Relaxed structures: N2H8AtCl

Hydrostatic pressure was applied to N2H8AtCl. The atoms and the lattice relaxed at each pressure.

N2H8AtCl (F-43m), relaxed in BEEF-vdW (VASP):
{"group": "F-43m", "cell": {"a": 8.575}, "sites": [["At", "4d", 0.25, 0.25, 0.75], ["Cl", "4c", 0.25, 0.25, 0.25], ["H", "16e", 0.0693, 0.0693, 0.0693], ["H", "16e", 0.0694, 0.0694, 0.5694], ["N", "4a", 0, 0, 0], ["N", "4b", 0, 0, 0.5]]}

N2H8AtCl (F-43m), relaxed in PBEsol+SOC (VASP):
{"group": "F-43m", "cell": {"a": 8.251}, "sites": [["At", "4d", 0.25, 0.25, 0.75], ["Cl", "4c", 0.25, 0.25, 0.25], ["H", "16e", 0.0733, 0.0733, 0.0733], ["H", "16e", 0.0733, 0.0733, 0.5733], ["N", "4a", 0, 0, 0], ["N", "4b", 0, 0, 0.5]]}

N2H8AtCl (F-43m), relaxed in r2SCAN+D3(BJ) (our DFT code):
{"group": "F-43m", "cell": {"a": 8.302}, "sites": [["At", "4d", 0.25, 0.25, 0.75], ["Cl", "4c", 0.25, 0.25, 0.25], ["H", "16e", 0.0717, 0.0717, 0.0717], ["H", "16e", 0.0717, 0.0717, 0.5717], ["N", "4a", 0, 0, 0], ["N", "4b", 0, 0, 0.5]]}

N2H8AtCl (F-43m), at 1.5 GPa, relaxed in r2SCAN (our DFT code):
{"group": "F-43m", "cell": {"a": 8.185}, "sites": [["At", "4d", 0.25, 0.25, 0.75], ["Cl", "4c", 0.25, 0.25, 0.25], ["H", "16e", 0.0727, 0.0727, 0.5727], ["H", "16e", 0.0728, 0.0728, 0.0728], ["N", "4a", 0, 0, 0], ["N", "4b", 0, 0, 0.5]]}

N2H8AtCl (F-43m), at 1.5 GPa, relaxed in PBEsol (our DFT code):
{"group": "F-43m", "cell": {"a": 8.078}, "sites": [["At", "4d", 0.25, 0.25, 0.75], ["Cl", "4c", 0.25, 0.25, 0.25], ["H", "16e", 0.0748, 0.0748, 0.5748], ["H", "16e", 0.0748, 0.0748, 0.0748], ["N", "4a", 0, 0, 0], ["N", "4b", 0, 0, 0.5]]}

N2H8AtCl (F-43m), at 1.5 GPa, relaxed in BEEF-vdW (VASP):
{"group": "F-43m", "cell": {"a": 8.34}, "sites": [["At", "4d", 0.25, 0.25, 0.75], ["Cl", "4c", 0.25, 0.25, 0.25], ["H", "16e", 0.0713, 0.0713, 0.0713], ["H", "16e", 0.0714, 0.0714, 0.5714], ["N", "4a", 0, 0, 0], ["N", "4b", 0, 0, 0.5]]}

N2H8AtCl (F-43m), at 1.5 GPa, relaxed in PBEsol+SOC (VASP):
{"group": "F-43m", "cell": {"a": 8.076}, "sites": [["At", "4d", 0.25, 0.25, 0.75], ["Cl", "4c", 0.25, 0.25, 0.25], ["H", "16e", 0.0748, 0.0748, 0.5748], ["H", "16e", 0.0749, 0.0749, 0.0749], ["N", "4a", 0, 0, 0], ["N", "4b", 0, 0, 0.5]]}

N2H8AtCl (F-43m), at 1.5 GPa, relaxed in r2SCAN+D3(BJ) (our DFT code):
{"group": "F-43m", "cell": {"a": 8.126}, "sites": [["At", "4d", 0.25, 0.25, 0.75], ["Cl", "4c", 0.25, 0.25, 0.25], ["H", "16e", 0.0733, 0.0733, 0.5733], ["H", "16e", 0.0733, 0.0733, 0.0733], ["N", "4a", 0, 0, 0], ["N", "4b", 0, 0, 0.5]]}

N2H8AtCl (F-43m), at 3 GPa, relaxed in r2SCAN (our DFT code):
{"group": "F-43m", "cell": {"a": 8.047}, "sites": [["At", "4d", 0.25, 0.25, 0.75], ["Cl", "4c", 0.25, 0.25, 0.25], ["H", "16e", 0.074, 0.074, 0.574], ["H", "16e", 0.074, 0.074, 0.074], ["N", "4a", 0, 0, 0], ["N", "4b", 0, 0, 0.5]]}

N2H8AtCl (F-43m), at 3 GPa, relaxed in PBEsol (our DFT code):
{"group": "F-43m", "cell": {"a": 7.948}, "sites": [["At", "4d", 0.25, 0.25, 0.75], ["Cl", "4c", 0.25, 0.25, 0.25], ["H", "16e", 0.0759, 0.0759, 0.5759], ["H", "16e", 0.0761, 0.0761, 0.0761], ["N", "4a", 0, 0, 0], ["N", "4b", 0, 0, 0.5]]}

N2H8AtCl (F-43m), at 3 GPa, relaxed in BEEF-vdW (VASP):
{"group": "F-43m", "cell": {"a": 8.173}, "sites": [["At", "4d", 0.25, 0.25, 0.75], ["Cl", "4c", 0.25, 0.25, 0.25], ["H", "16e", 0.0728, 0.0728, 0.0728], ["H", "16e", 0.0728, 0.0728, 0.5728], ["N", "4a", 0, 0, 0], ["N", "4b", 0, 0, 0.5]]}

N2H8AtCl (F-43m), at 3 GPa, relaxed in PBEsol+SOC (VASP):
{"group": "F-43m", "cell": {"a": 7.945}, "sites": [["At", "4d", 0.25, 0.25, 0.75], ["Cl", "4c", 0.25, 0.25, 0.25], ["H", "16e", 0.076, 0.076, 0.576], ["H", "16e", 0.0762, 0.0762, 0.0762], ["N", "4a", 0, 0, 0], ["N", "4b", 0, 0, 0.5]]}

N2H8AtCl (F-43m), at 3 GPa, relaxed in r2SCAN+D3(BJ) (our DFT code):
{"group": "F-43m", "cell": {"a": 7.995}, "sites": [["At", "4d", 0.25, 0.25, 0.75], ["Cl", "4c", 0.25, 0.25, 0.25], ["H", "16e", 0.0744, 0.0744, 0.5744], ["H", "16e", 0.0745, 0.0745, 0.0745], ["N", "4a", 0, 0, 0], ["N", "4b", 0, 0, 0.5]]}

N2H8AtCl (F-43m), at 6 GPa, relaxed in r2SCAN (our DFT code):
{"group": "F-43m", "cell": {"a": 7.84}, "sites": [["At", "4d", 0.25, 0.25, 0.75], ["Cl", "4c", 0.25, 0.25, 0.25], ["H", "16e", 0.0759, 0.0759, 0.5759], ["H", "16e", 0.076, 0.076, 0.076], ["N", "4a", 0, 0, 0], ["N", "4b", 0, 0, 0.5]]}

N2H8AtCl (F-43m), at 6 GPa, relaxed in PBEsol (our DFT code):
{"group": "F-43m", "cell": {"a": 7.755}, "sites": [["At", "4d", 0.25, 0.25, 0.75], ["Cl", "4c", 0.25, 0.25, 0.25], ["H", "16e", 0.0777, 0.0777, 0.5777], ["H", "16e", 0.078, 0.078, 0.078], ["N", "4a", 0, 0, 0], ["N", "4b", 0, 0, 0.5]]}

N2H8AtCl (F-43m), at 6 GPa, relaxed in BEEF-vdW (VASP):
{"group": "F-43m", "cell": {"a": 7.934}, "sites": [["At", "4d", 0.25, 0.25, 0.75], ["Cl", "4c", 0.25, 0.25, 0.25], ["H", "16e", 0.075, 0.075, 0.575], ["H", "16e", 0.075, 0.075, 0.075], ["N", "4a", 0, 0, 0], ["N", "4b", 0, 0, 0.5]]}

N2H8AtCl (F-43m), at 6 GPa, relaxed in PBEsol+SOC (VASP):
{"group": "F-43m", "cell": {"a": 7.752}, "sites": [["At", "4d", 0.25, 0.25, 0.75], ["Cl", "4c", 0.25, 0.25, 0.25], ["H", "16e", 0.0778, 0.0778, 0.5778], ["H", "16e", 0.0782, 0.0782, 0.0782], ["N", "4a", 0, 0, 0], ["N", "4b", 0, 0, 0.5]]}

N2H8AtCl (F-43m), at 6 GPa, relaxed in r2SCAN+D3(BJ) (our DFT code):
{"group": "F-43m", "cell": {"a": 7.799}, "sites": [["At", "4d", 0.25, 0.25, 0.75], ["Cl", "4c", 0.25, 0.25, 0.25], ["H", "16e", 0.0762, 0.0762, 0.5762], ["H", "16e", 0.0764, 0.0764, 0.0764], ["N", "4a", 0, 0, 0], ["N", "4b", 0, 0, 0.5]]}
